Relaxed surfaces of Sc2AlZn (Fm-3m)

Miller indices refer to the conventional cell with roughly a = 6.7 Å. A slab's termination, or an adsorbate's site, needn't be the most stable one. Unless it was free, the lattice is the bulk crystal's, which may come from another functional.

A (110) slab (7 Al, 14 Sc and 7 Zn atoms), relaxed in r2SCAN+rVV10:
28
Lattice="4.7364 0 0 0 6.6982 0 0 0 29.1091" pbc="T T F"
Al 0 0 7.344
Sc 2.368 1.644 7.411
Sc 2.368 5.055 7.411
Zn 0 3.349 7.624
Zn 2.368 0 9.825
Sc 0 1.652 9.846
Al 2.368 3.349 9.768
Sc 0 5.046 9.846
Al 0 0 12.208
Sc 2.368 1.683 12.164
Zn 0 3.349 12.18
Sc 2.368 5.016 12.164
Zn 2.368 0 14.555
Sc 0 1.679 14.555
Al 2.368 3.349 14.555
Sc 0 5.019 14.555
Al 0 0 16.901
Sc 2.368 1.683 16.945
Zn 0 3.349 16.929
Sc 2.368 5.016 16.945
Zn 2.368 0 19.284
Sc 0 1.652 19.263
Al 2.368 3.349 19.342
Sc 0 5.046 19.263
Zn 0 3.349 21.485
Sc 2.368 1.644 21.698
Sc 2.368 5.055 21.698
Al 0 0 21.765

A (111) slab (8 Al, 16 Sc and 8 Zn atoms), relaxed in r2SCAN+rVV10:
32
Lattice="4.7364 0 0 0 8.2036 0 0 0 30.3689" pbc="T T F"
Zn 0 2.718 7.815
Sc 2.368 1.234 8.383
Sc 0 5.516 8.476
Al 2.368 4.016 9.147
Al 0 0.035 9.345
Sc 2.368 6.749 10.283
Sc 0 2.787 10.425
Zn 2.368 1.306 11.277
Zn 0 5.51 11.394
Sc 2.368 4.075 12.247
Sc 0 0.019 12.315
Al 2.368 6.809 13.203
Al 0 2.755 13.299
Sc 2.368 1.352 14.179
Sc 0 5.481 14.256
Zn 2.368 4.073 15.148
Zn 0 0.029 15.221
Sc 2.368 6.824 16.113
Sc 0 2.749 16.189
Al 2.368 1.347 17.07
Al 0 5.496 17.166
Sc 0 0.027 18.122
Sc 2.368 4.083 18.053
Zn 2.368 6.795 18.975
Zn 0 2.796 19.092
Sc 2.368 1.315 19.944
Sc 0 5.556 20.086
Al 2.368 4.066 21.024
Al 0 0.086 21.222
Sc 2.368 6.789 21.893
Sc 0 2.868 21.986
Zn 2.368 1.384 22.554

A (100) slab (5 Al, 10 Sc and 5 Zn atoms), relaxed in r2SCAN+rVV10 with the first 8 atoms held:
20
Lattice="4.7364 0 0 0 4.7364 0 0 0 29.971" pbc="T T F"
Zn 0 0 12.474
Al 2.368 2.368 12.474
Sc 2.368 0 14.148
Sc 0 2.368 14.148
Al 0 0 15.823
Zn 2.368 2.368 15.823
Sc 2.368 0 17.497
Sc 0 2.368 17.497
Sc 2.368 0 7.496
Sc 0 2.368 7.496
Al 0 0 9.107
Zn 2.368 2.368 9.093
Sc 2.368 0 10.804
Sc 0 2.368 10.804
Zn 0 0 19.208
Al 2.368 2.368 19.162
Sc 2.368 0 20.898
Sc 0 2.368 20.898
Zn 2.368 2.368 22.446
Al 0 0 22.505

A (331) slab (14 Al, 28 Sc and 14 Zn atoms), relaxed in r2SCAN+rVV10:
56
Lattice="9.4727 0 0 2.3682 10.3227 0 0 0 25.6568" pbc="T T F"
Zn 4.655 3.015 7.825
Sc 2.186 1.602 7.855
Sc 7.144 1.624 7.918
Al 4.663 0.184 8.109
Al 11.776 10.16 8.215
Sc 9.291 8.725 8.513
Sc 4.791 8.729 8.585
Zn 2.276 7.267 9.078
Zn 7.072 6.98 9.182
Sc 9.501 5.373 9.292
Sc 4.628 5.467 9.275
Al 7.032 3.924 9.593
Al 2.379 3.743 9.662
Sc 9.401 2.235 10.092
Sc 4.777 2.185 10.297
Zn 2.333 0.612 10.538
Zn 7.134 0.486 10.574
Sc 7.069 9.251 10.898
Sc 2.394 9.24 11.015
Al 9.454 7.608 11.191
Al 4.748 7.542 11.29
Sc 2.331 5.93 11.624
Sc 7.132 5.908 11.736
Zn 4.718 4.454 12.045
Zn 9.488 4.312 12.084
Sc 7.086 2.733 12.432
Sc 2.387 2.716 12.474
Al 9.465 1.153 12.768
Al 4.744 1.021 12.888
Sc 4.717 9.78 13.183
Sc 9.491 9.763 13.225
Zn 2.387 8.041 13.612
Zn 7.09 8.184 13.572
Sc 9.445 6.588 13.921
Sc 4.774 6.566 14.033
Al 2.356 4.954 14.367
Al 7.124 4.888 14.465
Sc 4.71 3.256 14.642
Sc 9.508 3.244 14.759
Zn 2.404 1.561 15.118
Zn 7.075 1.687 15.083
Sc 11.8 10.311 15.36
Sc 7.176 10.261 15.565
Al 4.725 8.753 15.994
Al 9.546 8.572 16.063
Sc 2.476 7.029 16.382
Sc 7.076 7.123 16.365
Zn 9.505 5.516 16.475
Zn 4.828 5.229 16.579
Sc 2.313 3.767 17.072
Sc 7.287 3.77 17.144
Al 4.801 2.336 17.441
Al 9.546 1.989 17.548
Sc 7.065 0.549 17.738
Sc 2.55 0.571 17.802
Zn 2.45 9.481 17.832

A (211) slab (8 Al, 16 Sc and 8 Zn atoms), relaxed in r2SCAN+rVV10:
32
Lattice="4.7364 0 0 0 11.6017 0 0 0 24.4709" pbc="T T F"
Sc 0 2.833 7.546
Sc 0 8.594 7.526
Al 0 11.552 7.634
Zn 0 5.767 7.875
Zn 2.368 1.627 8.591
Sc 2.368 4.615 8.707
Al 2.368 7.48 8.691
Sc 2.368 10.4 8.724
Al 0 4.025 10.225
Zn 0 9.84 10.178
Sc 0 1.101 10.257
Sc 0 6.932 10.343
Zn 2.368 5.715 11.428
Al 2.368 11.532 11.393
Sc 2.368 2.855 11.489
Sc 2.368 8.676 11.565
Sc 0 10.66 12.906
Zn 0 2.019 13.043
Sc 0 4.88 12.982
Al 0 7.804 13.078
Sc 2.368 0.802 14.128
Al 2.368 3.709 14.246
Sc 2.368 6.633 14.214
Zn 2.368 9.497 14.293
Sc 0 8.936 15.747
Al 0 0.254 15.78
Sc 0 3.12 15.764
Zn 0 6.108 15.88
Zn 2.368 1.967 16.596
Al 2.368 7.784 16.837
Sc 2.368 4.901 16.925
Sc 2.368 10.743 16.945
